Relaxed point defects in Sc39N34 (P-3m1)

Each is one defect in a periodic cell, named by the atoms that it adds and removes. Nearby atoms may have rearranged, and its site needn't be the most stable one. Unless it was free, the lattice is the bulk crystal's, which may come from another functional.

One interstitial He atom (HeN238Sc273), relaxed in r2SCAN with the lattice free:
512
Lattice="6.3799 5.5252 0 1.595 -8.2878 0 0 0 -102.0273" pbc="T T T"
N 1.595 -4.604 -100.738
N 4.785 -4.604 -100.738
N 3.19 -1.842 -100.738
N 6.38 -1.842 -100.738
N 1.595 0.921 -100.738
N 4.785 0.921 -100.738
N 6.38 3.683 -100.738
Sc 1.595 -6.446 -99.442
Sc 3.19 -3.684 -99.442
Sc 6.38 -3.684 -99.442
Sc 1.595 -0.921 -99.442
Sc 4.785 -0.921 -99.442
Sc 3.19 1.842 -99.442
Sc 6.38 1.842 -99.442
N 3.19 -5.525 -98.144
N 1.595 -2.763 -98.144
N 4.785 -2.763 -98.144
N 0 0 -98.144
N 3.19 0 -98.144
N 6.38 0 -98.144
N 4.785 2.762 -98.144
Sc 1.595 -4.604 -96.849
Sc 4.785 -4.604 -96.849
Sc 3.19 -1.842 -96.849
Sc 6.38 -1.842 -96.849
Sc 1.595 0.921 -96.849
Sc 4.785 0.921 -96.849
Sc 6.38 3.683 -96.849
N 1.595 -6.446 -95.55
N 3.19 -3.684 -95.55
N 6.38 -3.684 -95.55
N 1.595 -0.921 -95.55
N 4.785 -0.921 -95.55
N 3.19 1.842 -95.55
N 6.38 1.842 -95.55
Sc 3.19 -5.525 -94.257
Sc 1.595 -2.763 -94.257
Sc 4.785 -2.763 -94.257
Sc 0 0 -94.257
Sc 3.19 0 -94.257
Sc 6.38 0 -94.257
Sc 4.785 2.762 -94.257
N 1.595 -4.604 -92.955
N 4.785 -4.604 -92.955
N 3.19 -1.842 -92.955
N 6.38 -1.842 -92.955
N 1.595 0.921 -92.955
N 4.785 0.921 -92.955
N 6.38 3.683 -92.955
Sc 1.595 -6.446 -91.664
Sc 3.19 -3.684 -91.664
Sc 6.38 -3.684 -91.664
Sc 1.595 -0.921 -91.664
Sc 4.785 -0.921 -91.664
Sc 3.19 1.842 -91.664
Sc 6.38 1.842 -91.664
N 3.19 -5.525 -90.361
N 1.595 -2.763 -90.361
N 4.785 -2.763 -90.361
N 0 0 -90.361
N 3.19 0 -90.361
N 6.38 0 -90.361
N 4.785 2.762 -90.361
Sc 1.595 -4.604 -89.071
Sc 4.785 -4.604 -89.071
Sc 3.19 -1.842 -89.071
Sc 6.38 -1.842 -89.071
Sc 1.595 0.921 -89.071
Sc 4.785 0.921 -89.071
Sc 6.38 3.683 -89.071
N 1.595 -6.446 -87.767
N 3.19 -3.684 -87.767
N 6.38 -3.684 -87.767
N 1.595 -0.921 -87.767
N 4.785 -0.921 -87.767
N 3.19 1.842 -87.767
N 6.38 1.842 -87.767
Sc 3.19 -5.525 -86.478
Sc 1.595 -2.763 -86.478
Sc 4.785 -2.763 -86.478
Sc 0 0 -86.478
Sc 3.19 0 -86.478
Sc 6.38 0 -86.478
Sc 4.785 2.762 -86.478
N 1.595 -4.604 -85.172
N 4.785 -4.604 -85.172
N 3.19 -1.842 -85.172
N 6.38 -1.842 -85.172
N 1.595 0.921 -85.172
N 4.785 0.921 -85.172
N 6.38 3.683 -85.172
Sc 1.595 -6.446 -83.885
Sc 3.19 -3.684 -83.885
Sc 6.38 -3.684 -83.885
Sc 1.595 -0.921 -83.885
Sc 4.785 -0.921 -83.885
Sc 3.19 1.842 -83.885
Sc 6.38 1.842 -83.885
N 3.19 -5.525 -82.578
N 1.595 -2.763 -82.578
N 4.785 -2.763 -82.578
N 0 0 -82.578
N 3.19 0 -82.578
N 6.38 0 -82.578
N 4.785 2.762 -82.578
Sc 1.595 -4.604 -81.292
Sc 4.785 -4.604 -81.292
Sc 3.19 -1.842 -81.292
Sc 6.38 -1.842 -81.292
Sc 1.595 0.921 -81.292
Sc 4.785 0.921 -81.292
Sc 6.38 3.683 -81.292
N 1.595 -6.446 -79.983
N 3.19 -3.684 -79.983
N 6.38 -3.684 -79.983
N 1.595 -0.921 -79.983
N 4.785 -0.921 -79.983
N 3.19 1.842 -79.983
N 6.38 1.842 -79.983
Sc 3.19 -5.525 -78.7
Sc 1.595 -2.763 -78.7
Sc 4.785 -2.763 -78.7
Sc 0 0 -78.7
Sc 3.19 0 -78.7
Sc 6.38 0 -78.7
Sc 4.785 2.762 -78.7
N 1.595 -4.604 -77.388
N 4.785 -4.604 -77.388
N 3.19 -1.842 -77.388
N 6.38 -1.842 -77.388
N 1.595 0.921 -77.389
N 4.785 0.921 -77.388
N 6.38 3.683 -77.388
Sc 1.595 -6.446 -76.11
Sc 3.19 -3.684 -76.11
Sc 6.38 -3.684 -76.11
Sc 1.595 -0.921 -76.11
Sc 4.785 -0.921 -76.11
Sc 3.19 1.842 -76.11
Sc 6.38 1.842 -76.11
N 3.19 -5.525 -74.792
N 1.595 -2.763 -74.792
N 4.785 -2.763 -74.792
N 0 0 -74.792
N 3.19 0 -74.792
N 6.38 0 -74.792
N 4.785 2.762 -74.792
Sc 1.595 -4.604 -73.523
Sc 4.785 -4.604 -73.523
Sc 3.19 -1.842 -73.523
Sc 6.38 -1.842 -73.523
Sc 1.595 0.921 -73.523
Sc 4.785 0.921 -73.523
Sc 6.38 3.683 -73.523
N 1.595 -6.446 -72.192
N 3.19 -3.684 -72.192
N 6.38 -3.684 -72.192
N 1.595 -0.921 -72.192
N 4.785 -0.921 -72.192
N 3.19 1.842 -72.192
N 6.38 1.842 -72.192
Sc 3.19 -5.525 -70.946
Sc 1.595 -2.764 -70.944
Sc 4.785 -2.763 -70.944
Sc 0 0 -70.946
Sc 3.19 0 -70.946
Sc 6.379 0 -70.944
Sc 4.786 2.763 -70.944
N 1.594 -4.603 -69.58
N 4.786 -4.603 -69.582
N 3.191 -1.843 -69.582
N 6.379 -1.842 -69.582
N 1.595 0.921 -69.584
N 4.787 0.921 -69.58
N 6.379 3.681 -69.58
Sc 1.594 -6.445 -68.386
Sc 3.19 -3.684 -68.38
Sc 6.38 -3.683 -68.38
Sc 1.595 -0.923 -68.386
Sc 4.785 -0.921 -68.38
Sc 3.192 1.842 -68.386
Sc 6.38 1.842 -68.378
N 3.19 -5.522 -66.951
N 3.193 -0.002 -66.951
N 6.377 5.523 -66.951
N 1.594 -2.761 -66.931
N 4.785 -2.763 -66.932
N 6.382 0 -66.931
N 4.784 2.761 -66.931
Sc 1.595 0.921 -65.868
Sc 1.597 -4.603 -65.817
Sc 4.781 -4.607 -65.821
Sc 3.19 -1.838 -65.821
Sc 6.384 -1.844 -65.821
Sc 4.785 0.919 -65.817
Sc 6.378 3.684 -65.817
He 1.595 0.921 -63.938
Sc 3.19 -5.485 -62.777
Sc 4.785 -2.763 -62.816
Sc 7.94 -2.783 -62.777
Sc 1.591 -2.747 -62.816
Sc 3.225 -0.02 -62.777
Sc 6.396 -0.004 -62.816
Sc 4.774 2.751 -62.816
N 1.598 -4.597 -61.657
N 4.783 -4.599 -61.655
N 3.196 -1.843 -61.655
N 6.376 -1.846 -61.655
N 1.595 0.921 -61.651
N 4.791 0.915 -61.657
N 6.372 3.682 -61.657
Sc 1.597 -6.445 -60.314
Sc 3.188 -3.677 -60.311
Sc 6.375 -3.689 -60.311
Sc 1.594 -0.92 -60.314
Sc 4.792 -0.923 -60.311
Sc 3.19 1.84 -60.314
Sc 6.38 1.842 -60.321
N 3.189 -5.527 -58.964
N 1.595 -2.76 -58.966
N 4.785 -2.763 -58.964
N 0.002 0 -58.964
N 3.189 0.001 -58.964
N 6.383 -0.002 -58.966
N 4.782 2.761 -58.966
Sc 1.594 -4.603 -57.821
Sc 4.786 -4.606 -57.82
Sc 3.188 -1.841 -57.82
Sc 6.381 -1.841 -57.82
Sc 1.595 0.921 -57.819
Sc 4.787 0.921 -57.821
Sc 6.379 3.682 -57.821
Sc 3.19 -5.526 -54.893
Sc 1.595 -2.763 -54.893
Sc 4.785 -2.763 -54.893
Sc 0.001 0 -54.893
Sc 3.19 0 -54.893
Sc 6.38 0 -54.893
Sc 4.785 2.762 -54.893
N 1.595 -4.604 -53.668
N 4.785 -4.605 -53.668
N 3.19 -1.842 -53.668
N 6.38 -1.842 -53.668
N 1.595 0.921 -53.668
N 4.785 0.921 -53.668
N 6.38 3.683 -53.668
Sc 1.595 -6.446 -52.443
Sc 3.19 -3.684 -52.443
Sc 6.38 -3.684 -52.443
Sc 1.595 -0.921 -52.443
Sc 4.785 -0.921 -52.443
Sc 3.19 1.841 -52.443
Sc 6.38 1.842 -52.443
Sc 1.595 -4.605 -49.544
Sc 4.785 -4.604 -49.544
Sc 3.191 -1.842 -49.544
Sc 6.38 -1.842 -49.544
Sc 1.595 0.921 -49.544
Sc 4.785 0.921 -49.544
Sc 6.38 3.683 -49.544
N 1.595 -6.446 -48.319
N 3.19 -3.684 -48.319
N 6.38 -3.684 -48.319
N 1.595 -0.921 -48.319
N 4.785 -0.921 -48.319
N 3.19 1.842 -48.319
N 6.38 1.842 -48.319
Sc 3.19 -5.525 -47.094
Sc 1.595 -2.763 -47.094
Sc 4.785 -2.763 -47.094
Sc 0 0 -47.094
Sc 3.19 0 -47.094
Sc 6.38 0 -47.094
Sc 4.785 2.762 -47.094
Sc 1.595 -6.446 -44.167
Sc 3.19 -3.684 -44.167
Sc 6.38 -3.684 -44.167
Sc 1.595 -0.921 -44.167
Sc 4.785 -0.921 -44.167
Sc 3.19 1.842 -44.167
Sc 6.38 1.842 -44.167
N 3.19 -5.525 -43.021
N 1.595 -2.763 -43.021
N 4.785 -2.763 -43.021
N 0 0 -43.021
N 3.19 0 -43.021
N 6.38 0 -43.021
N 4.785 2.762 -43.021
Sc 1.595 -4.604 -41.674
Sc 4.785 -4.604 -41.674
Sc 3.19 -1.842 -41.674
Sc 6.38 -1.842 -41.674
Sc 1.595 0.921 -41.674
Sc 4.785 0.921 -41.674
Sc 6.38 3.683 -41.674
N 1.595 -6.446 -40.33
N 3.19 -3.684 -40.33
N 6.38 -3.684 -40.33
N 1.595 -0.921 -40.33
N 4.785 -0.921 -40.33
N 3.19 1.842 -40.33
N 6.38 1.842 -40.33
Sc 3.19 -5.525 -39.186
Sc 1.595 -2.763 -39.186
Sc 4.785 -2.763 -39.186
Sc 0 0 -39.186
Sc 3.19 0 -39.186
Sc 6.38 0 -39.186
Sc 4.785 2.762 -39.186
Sc 1.595 -6.446 -36.215
Sc 3.19 -3.684 -36.215
Sc 6.38 -3.684 -36.215
Sc 1.595 -0.921 -36.215
Sc 4.785 -0.921 -36.215
Sc 3.19 1.842 -36.215
Sc 6.38 1.842 -36.215
N 3.19 -5.525 -35.105
N 1.595 -2.763 -35.105
N 4.785 -2.763 -35.105
N 0 0 -35.105
N 3.19 0 -35.105
N 6.38 0 -35.105
N 4.785 2.762 -35.105
Sc 1.595 -4.604 -33.661
Sc 4.785 -4.604 -33.661
Sc 3.19 -1.842 -33.661
Sc 6.38 -1.842 -33.661
Sc 1.595 0.921 -33.661
Sc 4.785 0.921 -33.661
Sc 6.38 3.683 -33.661
N 1.595 -6.446 -32.462
N 3.19 -3.684 -32.462
N 6.38 -3.684 -32.462
N 1.595 -0.921 -32.462
N 4.785 -0.921 -32.462
N 3.19 1.842 -32.462
N 6.38 1.842 -32.462
Sc 3.19 -5.525 -31.098
Sc 1.595 -2.763 -31.098
Sc 4.785 -2.763 -31.098
Sc 0 0 -31.098
Sc 3.19 0 -31.098
Sc 6.38 0 -31.098
Sc 4.785 2.762 -31.098
N 1.595 -4.604 -29.851
N 4.785 -4.604 -29.851
N 3.19 -1.842 -29.851
N 6.38 -1.842 -29.851
N 1.595 0.921 -29.851
N 4.785 0.921 -29.851
N 6.38 3.683 -29.851
Sc 1.595 -6.446 -28.52
Sc 3.19 -3.684 -28.52
Sc 6.38 -3.684 -28.52
Sc 1.595 -0.921 -28.52
Sc 4.785 -0.921 -28.52
Sc 3.19 1.842 -28.52
Sc 6.38 1.842 -28.52
N 3.19 -5.525 -27.251
N 1.595 -2.763 -27.251
N 4.785 -2.763 -27.251
N 0 0 -27.251
N 3.19 0 -27.251
N 6.38 0 -27.251
N 4.785 2.762 -27.251
Sc 1.595 -4.604 -25.934
Sc 4.785 -4.604 -25.934
Sc 3.19 -1.842 -25.934
Sc 6.38 -1.842 -25.934
Sc 1.595 0.921 -25.934
Sc 4.785 0.921 -25.934
Sc 6.38 3.683 -25.934
N 1.595 -6.446 -24.655
N 3.19 -3.684 -24.655
N 6.38 -3.684 -24.655
N 1.595 -0.921 -24.655
N 4.785 -0.921 -24.655
N 3.19 1.842 -24.655
N 6.38 1.842 -24.655
Sc 3.19 -5.525 -23.343
Sc 1.595 -2.763 -23.343
Sc 4.785 -2.763 -23.343
Sc 0 0 -23.343
Sc 3.19 0 -23.343
Sc 6.38 0 -23.343
Sc 4.785 2.762 -23.343
N 1.595 -4.604 -22.06
N 4.785 -4.604 -22.06
N 3.19 -1.842 -22.06
N 6.38 -1.842 -22.06
N 1.595 0.921 -22.06
N 4.785 0.921 -22.06
N 6.38 3.683 -22.06
Sc 1.595 -6.446 -20.751
Sc 3.19 -3.684 -20.751
Sc 6.38 -3.684 -20.751
Sc 1.595 -0.921 -20.751
Sc 4.785 -0.921 -20.751
Sc 3.19 1.842 -20.751
Sc 6.38 1.842 -20.751
N 3.19 -5.525 -19.465
N 1.595 -2.763 -19.465
N 4.785 -2.763 -19.465
N 0 0 -19.465
N 3.19 0 -19.465
N 6.38 0 -19.465
N 4.785 2.762 -19.465
Sc 1.595 -4.604 -18.159
Sc 4.785 -4.604 -18.159
Sc 3.19 -1.842 -18.159
Sc 6.38 -1.842 -18.159
Sc 1.595 0.921 -18.159
Sc 4.785 0.921 -18.159
Sc 6.38 3.683 -18.159
N 1.595 -6.446 -16.871
N 3.19 -3.684 -16.871
N 6.38 -3.684 -16.871
N 1.595 -0.921 -16.871
N 4.785 -0.921 -16.871
N 3.19 1.842 -16.871
N 6.38 1.842 -16.871
Sc 3.19 -5.525 -15.566
Sc 1.595 -2.763 -15.566
Sc 4.785 -2.763 -15.566
Sc 0 0 -15.566
Sc 3.19 0 -15.566
Sc 6.38 0 -15.566
Sc 4.785 2.762 -15.566
N 1.595 -4.604 -14.277
N 4.785 -4.604 -14.277
N 3.19 -1.842 -14.277
N 6.38 -1.842 -14.277
N 1.595 0.921 -14.277
N 4.785 0.921 -14.277
N 6.38 3.683 -14.277
Sc 1.595 -6.446 -12.973
Sc 3.19 -3.684 -12.973
Sc 6.38 -3.684 -12.973
Sc 1.595 -0.921 -12.973
Sc 4.785 -0.921 -12.973
Sc 3.19 1.842 -12.973
Sc 6.38 1.842 -12.973
N 3.19 -5.525 -11.682
N 1.595 -2.763 -11.682
N 4.785 -2.763 -11.682
N 0 0 -11.682
N 3.19 0 -11.682
N 6.38 0 -11.682
N 4.785 2.762 -11.682
Sc 1.595 -4.604 -10.38
Sc 4.785 -4.604 -10.38
Sc 3.19 -1.842 -10.38
Sc 6.38 -1.842 -10.38
Sc 1.595 0.921 -10.38
Sc 4.785 0.921 -10.38
Sc 6.38 3.683 -10.38
N 1.595 -6.446 -9.088
N 3.19 -3.684 -9.088
N 6.38 -3.684 -9.088
N 1.595 -0.921 -9.088
N 4.785 -0.921 -9.088
N 3.19 1.842 -9.088
N 6.38 1.842 -9.088
Sc 3.19 -5.525 -7.787
Sc 1.595 -2.763 -7.787
Sc 4.785 -2.763 -7.787
Sc 0 0 -7.787
Sc 3.19 0 -7.787
Sc 6.38 0 -7.787
Sc 4.785 2.762 -7.787
N 1.595 -4.604 -6.494
N 4.785 -4.604 -6.494
N 3.19 -1.842 -6.494
N 6.38 -1.842 -6.494
N 1.595 0.921 -6.494
N 4.785 0.921 -6.494
N 6.38 3.683 -6.494
Sc 1.595 -6.446 -5.194
Sc 3.19 -3.684 -5.194
Sc 6.38 -3.684 -5.194
Sc 1.595 -0.921 -5.194
Sc 4.785 -0.921 -5.194
Sc 3.19 1.842 -5.194
Sc 6.38 1.842 -5.194
N 3.19 -5.525 -3.899
N 1.595 -2.763 -3.899
N 4.785 -2.763 -3.899
N 0 0 -3.899
N 3.19 0 -3.899
N 6.38 0 -3.899
N 4.785 2.762 -3.899
Sc 1.595 -4.604 -2.601
Sc 4.785 -4.604 -2.601
Sc 3.19 -1.842 -2.601
Sc 6.38 -1.842 -2.601
Sc 1.595 0.921 -2.601
Sc 4.785 0.921 -2.601
Sc 6.38 3.683 -2.601
N 1.595 -6.446 -1.305
N 3.19 -3.684 -1.305
N 6.38 -3.684 -1.305
N 1.595 -0.921 -1.305
N 4.785 -0.921 -1.305
N 3.19 1.842 -1.305
N 6.38 1.842 -1.305
Sc 3.19 -5.525 -0.008
Sc 1.595 -2.763 -0.008
Sc 4.785 -2.763 -0.008
Sc 0 0 -0.008
Sc 3.19 0 -0.008
Sc 6.38 0 -0.008
Sc 4.785 2.762 -0.008
